Relaxed crystal structures

Ca6N3IBr2 (P-3m1), relaxed in r2SCAN:
{"group": "P-3m1", "cell": {"a": 3.738, "c": 20.975}, "sites": [["Ca", "2c", 0, 0, 0.268], ["Ca", "2d", "1/3", "2/3", 0.0575], ["Ca", "2d", "1/3", "2/3", 0.6171], ["N", "1a", 0, 0, 0], ["N", "2d", "1/3", "2/3", 0.3253], ["I", "1b", 0, 0, 0.5], ["Br", "2d", "1/3", "2/3", 0.8373]]}

SrCa3Cl8 (Pm-3m), relaxed in r2SCAN:
{"group": "Pm-3m", "cell": {"a": 6.777}, "sites": [["Sr", "1a", 0, 0, 0], ["Ca", "3c", 0, 0.5, 0.5], ["Cl", "8g", 0.2541, 0.2541, 0.2541]]}

Ca4GeSi3N8 (P-4), relaxed in r2SCAN:
{"group": "P-4", "cell": {"a": 5.271, "c": 7.072}, "sites": [["Ge", "1a", 0, 0, 0], ["Si", "1d", 0.5, 0.5, 0.5], ["Si", "2g", 0, 0.5, 0.2556], ["Ca", "1b", 0, 0, 0.5], ["Ca", "1c", 0.5, 0.5, 0], ["Ca", "2g", 0, 0.5, 0.7376], ["N", "4h", 0.1579, 0.2572, 0.1347], ["N", "4h", 0.6478, 0.7523, 0.6201]]}

Ca2BAsN4 (I-4), relaxed in r2SCAN:
{"group": "I-4", "cell": {"a": 5.201, "c": 6.624}, "sites": [["B", "2a", 0, 0, 0], ["As", "2c", 0, 0.5, 0.25], ["Ca", "2b", 0, 0, 0.5], ["Ca", "2d", 0, 0.5, 0.75], ["N", "8g", 0.143, 0.2298, 0.1175]]}

Ca16Si14BAsN32 (P2), relaxed in r2SCAN:
{"group": "P2", "cell": {"a": 5.226, "b": 13.955, "c": 10.446, "beta": 89.94}, "sites": [["B", "1a", 0, -0.004, 0], ["As", "1c", 0.5, 0.1184, 0], ["Si", "1a", 0, 0.5001, 0], ["Si", "1c", 0.5, 0.6252, 0], ["Si", "1b", 0, -0.0005, 0.5], ["Si", "1d", 0.5, 0.1238, 0.5], ["Si", "1b", 0, 0.5013, 0.5], ["Si", "1d", 0.5, 0.6277, 0.5], ["Si", "2e", 0.498, 0.2499, 0.2521], ["Si", "2e", 0.0017, 0.3747, 0.2503], ["Si", "2e", 0.5037, 0.752, 0.2478], ["Si", "2e", 0.0051, 0.8788, 0.2443], ["Ca", "1a", 0, 0.2524, 0], ["Ca", "1c", 0.5, 0.3812, 0], ["Ca", "1a", 0, 0.7591, 0], ["Ca", "1c", 0.5, 0.8868, 0], ["Ca", "1b", 0, 0.2457, 0.5], ["Ca", "1d", 0.5, 0.375, 0.5], ["Ca", "1b", 0, 0.7556, 0.5], ["Ca", "1d", 0.5, 0.8729, 0.5], ["Ca", "2e", 0.504, 0.5018, 0.2508], ["Ca", "2e", 0.0047, 0.6272, 0.2494], ["Ca", "2e", 0.5075, -0.0063, 0.2521], ["Ca", "2e", 0.0028, 0.1163, 0.2467], ["N", "2e", 0.238, 0.0547, 0.0734], ["N", "2e", 0.8675, 0.9427, 0.1178], ["N", "2e", 0.2526, 0.5608, 0.0737], ["N", "2e", 0.8546, 0.4366, 0.1249], ["N", "2e", 0.2497, 0.0619, 0.5736], ["N", "2e", 0.8512, 0.9377, 0.6252], ["N", "2e", 0.2493, 0.5647, 0.5729], ["N", "2e", 0.8529, 0.4384, 0.6253], ["N", "2e", 0.7509, 0.3117, 0.3231], ["N", "2e", 0.2528, 0.3123, 0.1759], ["N", "2e", 0.352, 0.1865, 0.3752], ["N", "2e", 0.6519, 0.1858, 0.1278], ["N", "2e", 0.7512, 0.8176, 0.3185], ["N", "2e", 0.2567, 0.815, 0.1744], ["N", "2e", 0.356, 0.6918, 0.3756], ["N", "2e", 0.6496, 0.6861, 0.1257]]}
